Relaxed structures: C2/m Sr2Ru3O10(110) on Fm-3m TiC(100)

2 cells of Sr2Ru3O10(110) on 8 of TiC(100), with [1-10] along [011]; the film is strained by −0.4% and −4.5% in the plane and +2.9% along its normal. The learned potential PET-MAD placed the film on the substrate, for up to three pairs of terminations. DFT then relaxed up to 6 Å on each side of the interface, with the rest of the substrate held and the rest of the film rigid, and the same atoms of each slab alone.

The interface (48 C, 60 O, 18 Ru, 12 Sr and 48 Ti atoms), relaxed in r2SCAN+rVV10:
186
Lattice="-6.1178 0 0 -3.0589 -12.2356 0 0 0 40.32" pbc="T T F"
C -6.119 -9.177 6.566
C -3.06 -9.177 6.566
C -6.119 -6.118 6.566
C -3.06 -6.118 6.566
C -6.119 -3.059 6.566
C -3.06 -3.059 6.566
C -3.06 0 6.566
C -0.001 0 6.566
Ti -7.649 -10.706 6.667
Ti -4.59 -10.706 6.667
Ti -7.649 -7.647 6.667
Ti -4.59 -7.647 6.667
Ti -4.59 -4.588 6.667
Ti -1.531 -4.588 6.667
Ti -4.59 -1.529 6.667
Ti -1.531 -1.529 6.667
C -7.649 -10.707 8.739
C -4.59 -10.707 8.739
C -7.649 -7.648 8.739
C -4.59 -7.648 8.739
C -4.59 -4.589 8.739
C -1.531 -4.589 8.739
C -4.59 -1.53 8.739
C -1.531 -1.53 8.739
Ti -6.119 -12.234 8.756
Ti -3.06 -12.234 8.756
Ti -6.119 -9.175 8.756
Ti -3.06 -9.175 8.756
Ti -6.119 -6.116 8.756
Ti -3.06 -6.116 8.756
Ti -6.119 -3.057 8.756
Ti -3.06 -3.057 8.756
Ti -7.648 -10.704 10.9
Ti -4.589 -10.704 10.9
C -6.118 -9.178 10.892
C -3.059 -9.178 10.892
Ti -7.648 -7.645 10.9
Ti -4.589 -7.645 10.9
C -6.118 -6.119 10.892
C -3.059 -6.119 10.892
Ti -4.589 -4.586 10.9
Ti -1.531 -4.586 10.9
C -6.118 -3.06 10.892
C -3.059 -3.06 10.892
Ti -4.589 -1.527 10.9
Ti -1.531 -1.527 10.9
C -3.059 -0.001 10.892
C 0 -0.001 10.892
C -7.654 -10.704 13.041
C -4.591 -10.702 13.043
C -7.646 -7.643 13.044
C -4.589 -1.529 13.044
Ti -3.06 -12.231 13.06
Ti -6.125 -9.173 13.062
Ti -3.063 -9.18 13.067
C -4.592 -7.641 13.056
Ti -6.115 -6.119 13.073
Ti -3.059 -6.118 13.079
C -4.585 -4.585 13.065
C -1.523 -4.591 13.072
Ti -6.109 -3.066 13.082
Ti -3.052 -3.063 13.071
C -1.535 -1.532 13.056
Ti -3.064 0.001 13.068
C -6.114 -12.225 15.191
C -3.073 -12.231 15.197
Ti -7.652 -10.693 15.229
Ti -4.609 -10.701 15.218
C -6.127 -9.176 15.193
C -3.078 -9.171 15.198
Ti -7.662 -7.654 15.222
Ti -4.587 -7.657 15.235
C -6.115 -6.128 15.241
C -3.054 -6.126 15.226
C -6.109 -3.053 15.217
C -3.033 -3.076 15.221
Ti -4.577 -1.506 15.21
Ti -1.534 -1.514 15.213
Ti -4.572 -4.612 15.257
Ti -1.497 -4.611 15.253
C -7.681 -10.7 17.319
C -4.626 -10.694 17.331
C -7.651 -7.654 17.3
Ti -3.018 -3.078 17.284
C -4.603 -1.47 17.264
Ti -9.156 -12.18 17.364
Ti -6.143 -9.176 17.429
C -4.624 -7.676 17.406
Ti -6.164 -6.192 17.449
C -4.517 -4.638 17.379
Ti -6.009 -2.968 17.377
C -1.507 -1.536 17.366
Ti -3.126 -9.194 17.48
C -1.477 -4.555 17.487
Ti -3.018 -6.232 17.569
Ti -3.064 -0.007 17.561
O -2.251 -1.652 18.505
O -4.575 -4.041 18.605
O -3.041 -12.107 19.318
O -6.496 -9.19 19.335
Ru -7.734 -10.651 19.386
O -3.109 -9.402 19.419
O -2.898 -6.474 19.425
O -6.426 -12.005 19.511
O -6.379 -6.165 19.512
Ru -6.681 -4.247 19.453
O -6.211 -2.397 19.469
O -2.235 -3.943 20.156
Sr -4.762 -7.876 20.252
Sr -3.933 -2.317 20.456
Ru -0.43 -0.875 20.828
Ru -7.765 -6.938 20.856
O -7.717 -10.443 21.34
O -6.011 -4.112 21.353
O -1.771 -1.806 21.729
O -4.03 -11.515 21.761
O -2.851 -8.019 21.871
O -6.334 -7.231 22.029
O -5.159 -0.961 22.018
Ru -3.234 -9.86 22.105
O -2.287 -5.618 22.061
Ru -1.733 -3.816 22.079
Sr -6.268 -11.678 22.836
Sr -4.798 -5.492 22.942
O -3.468 -3.384 22.949
O -4.952 -9.47 22.969
O -2.779 -9.852 23.898
O -1.257 -3.635 23.902
Sr -7.727 -7.391 24.295
Sr -6.197 -1.273 24.295
O -4.118 -7.63 24.661
O -2.589 -1.512 24.661
O -4.76 -11.401 24.809
Ru -4.491 -9.5 24.838
O -3.231 -5.283 24.809
Ru -2.962 -3.382 24.838
O -7.379 -11.928 25.142
O -5.85 -5.81 25.142
O -6.327 -9.139 25.351
O -4.798 -3.022 25.351
Ru -4.314 -6.304 26.003
Ru -2.785 -0.186 26.003
O -3.835 -9.576 26.667
O -2.305 -3.458 26.667
O -2.79 -6.809 26.879
O -1.261 -0.691 26.879
Ru -5.67 -9.22 27.177
O -5.396 -7.325 27.215
Ru -4.141 -3.103 27.177
O -3.867 -1.207 27.215
O -6.047 -11.087 27.331
O -4.517 -4.97 27.331
Sr -8.548 -11.339 27.71
Sr -7.019 -5.221 27.71
O -7.407 -8.963 28.038
O -5.878 -2.845 28.038
O -5.213 -9.222 29.061
O -3.684 -3.104 29.061
Sr -3.991 -6.898 29.205
Sr -2.462 -0.78 29.205
Ru -6.961 -8.887 29.843
Ru -5.432 -2.769 29.843
O -6.463 -7.123 29.864
O -4.934 -1.006 29.864
O -3.505 -11.453 30.062
O -7.051 -10.748 30.083
O -1.975 -5.335 30.062
O -5.521 -4.63 30.083
O -2.703 -8.518 30.552
O -1.173 -2.4 30.552
Ru -8.217 -11.825 31.259
Ru -6.687 -5.708 31.259
O -5.139 -6.348 31.837
O -3.61 -0.231 31.837
Sr -4.949 -10.63 31.891
O -6.557 -8.85 31.935
Sr -3.42 -4.512 31.891
O -5.028 -2.733 31.935
O -8.648 -10.427 32.411
Ru -2.224 -8.477 32.38
O -1.837 -6.617 32.354
O -7.119 -4.309 32.411
Ru -0.694 -2.359 32.38
O -0.307 -0.499 32.354
O -3.167 -8.401 33.776
O -1.637 -2.283 33.776

The strained slab of C2/m Sr2Ru3O10(110) alone (60 O, 18 Ru and 12 Sr atoms), relaxed in r2SCAN+rVV10:
90
Lattice="-6.1178 0 0 -3.0589 -12.2356 0 0 0 28.8" pbc="T T F"
O -6.763 -10.421 6.903
O -5.234 -4.303 6.902
O -7.641 -8.335 7.989
O -6.112 -2.218 7.99
O -8.368 -12.108 8.083
Ru -7.907 -10.262 8.143
O -6.838 -5.991 8.083
Ru -6.377 -4.145 8.143
Sr -5.236 -8.159 8.449
O -3.597 -9.911 8.472
O -2.067 -3.794 8.473
Sr -3.707 -2.043 8.453
O -3.531 -6.387 8.557
O -2.002 -0.27 8.556
Ru -1.946 -6.925 9.138
Ru -0.417 -0.807 9.137
O -7.355 -10.22 9.943
O -5.824 -4.102 9.943
O -6.629 -7.356 10.334
O -5.1 -1.237 10.335
O -3.103 -8.005 10.384
O -1.574 -1.887 10.384
O -3.691 -11.645 10.53
O -2.16 -5.528 10.531
Ru -3.117 -9.889 10.556
Ru -1.587 -3.772 10.556
Sr -6.114 -11.954 11.199
Sr -4.584 -5.837 11.198
O -4.887 -9.589 11.371
O -3.357 -3.471 11.371
O -2.702 -9.845 12.377
O -1.172 -3.727 12.377
Sr -7.692 -7.465 12.692
Sr -6.162 -1.347 12.692
O -4.083 -7.704 13.058
O -2.554 -1.586 13.058
O -4.725 -11.475 13.206
Ru -4.456 -9.574 13.236
O -3.196 -5.357 13.206
Ru -2.926 -3.456 13.236
O -7.344 -12.002 13.539
O -5.815 -5.884 13.539
O -6.292 -9.214 13.749
O -4.763 -3.096 13.749
Ru -4.279 -6.378 14.401
Ru -2.749 -0.26 14.401
O -3.799 -9.65 15.064
O -2.27 -3.532 15.064
O -2.755 -6.883 15.277
O -1.226 -0.766 15.277
Ru -5.635 -9.294 15.575
O -5.361 -7.399 15.612
Ru -4.105 -3.177 15.575
O -3.832 -1.281 15.612
O -6.012 -11.162 15.729
O -4.482 -5.044 15.729
Sr -8.513 -11.413 16.108
Sr -6.984 -5.295 16.108
O -7.372 -9.037 16.436
O -5.842 -2.92 16.436
O -5.178 -9.296 17.459
O -3.649 -3.178 17.459
Sr -3.956 -6.973 17.602
Sr -2.427 -0.855 17.602
Ru -6.926 -8.961 18.241
Ru -5.397 -2.843 18.241
O -6.428 -7.197 18.262
O -4.898 -1.08 18.262
O -3.47 -11.527 18.46
O -7.015 -10.822 18.48
O -1.94 -5.41 18.46
O -5.486 -4.704 18.48
O -2.668 -8.592 18.95
O -1.138 -2.474 18.95
Ru -8.182 -11.9 19.657
Ru -6.652 -5.782 19.657
O -5.104 -6.423 20.235
O -3.574 -0.305 20.235
Sr -4.914 -10.704 20.289
O -6.522 -8.925 20.332
Sr -3.385 -4.586 20.289
O -4.992 -2.807 20.332
O -8.613 -10.501 20.809
Ru -2.189 -8.551 20.777
O -1.801 -6.691 20.751
O -7.084 -4.383 20.809
Ru -0.659 -2.433 20.777
O -0.272 -0.573 20.751
O -3.131 -8.475 22.174
O -1.602 -2.357 22.174
